Relaxed point defects in MnFe3Si4 (R3)

Each is one defect in a periodic cell, named by the atoms that it adds and removes. Nearby atoms may have rearranged, and its site needn't be the most stable one. Unless it was free, the lattice is the bulk crystal's, which may come from another functional.

One interstitial N atom (Fe24Mn8NSi32, net moment 40.6 μB), relaxed in r2SCAN with the lattice free:
65
Lattice="6.3103 -3.6409 -5.2495 -0.0193 -7.2639 5.2132 -12.6466 -7.29 5.2234" pbc="T T T"
Mn 6.254 -3.631 -5.192
Si 3.124 -5.467 -2.308
Fe 3.892 -7.617 -1.543
Fe 0.89 -4.994 -1.47
Si 1.578 -7.088 -0.658
Si -0.946 -6.042 -0.662
Si -0.599 -8.778 -0.621
Mn -0.026 -10.935 0.008
Mn -3.14 -5.474 0.016
Si 3.24 -9.011 0.084
Si -3.168 -9.056 0.231
Si 0 -3.65 0.249
Fe 3.872 -11.426 1.064
Fe -5.406 -8.589 1.144
Fe -1.586 -7.391 1.146
Fe -2.289 -3.144 1.134
Fe -2.52 -11.287 1.161
Fe 0.97 -8.59 1.185
Fe 0.715 -5.834 1.155
N 2.527 -9.88 1.398
Si -0.694 -12.409 1.924
Si -0.95 -9.631 1.898
Si -1.58 -5.284 1.943
Si -4.112 -4.231 1.939
Si -6.932 -12.392 1.962
Si 1.221 -10.824 2.012
Si -4.799 -10.744 1.969
Si -7.225 -9.666 1.971
Si -3.742 -6.907 1.955
Mn -3.17 -9.135 2.554
Mn -6.321 -3.677 2.621
Mn -9.392 -8.967 2.784
Si -3.188 -12.785 2.88
Si -6.364 -7.291 2.936
Si 0.004 -7.273 2.878
Fe -2.426 -14.955 3.746
Fe -4.774 -5.538 3.749
Fe -5.46 -12.287 3.774
Fe -7.968 -11.012 3.761
Fe -1.633 -11.042 3.752
Fe -5.605 -9.511 3.771
Fe 0.675 -9.458 3.801
Fe -8.637 -6.827 3.834
Fe -2.27 -6.809 3.755
Si -6.966 -16.015 4.535
Si -4.725 -14.35 4.513
Si -3.798 -10.599 4.509
Si -1.565 -8.911 4.471
Si -4.174 -7.845 4.469
Si -7.301 -13.318 4.558
Si -10.129 -10.55 4.602
Si -10.524 -7.794 4.616
Si -7.811 -8.912 4.651
Mn -9.487 -12.729 5.241
Si -6.338 -10.961 5.463
Fe -7.948 -14.712 6.369
Fe -5.617 -13.183 6.375
Fe -8.579 -10.439 6.382
Fe -11.09 -9.199 6.406
Fe -4.767 -9.242 6.35
Si -10.086 -14.111 7.197
Si -7.932 -12.574 7.177
Si -10.426 -11.484 7.188
Mn -12.636 -10.937 7.831
Fe -11.124 -12.816 9.016
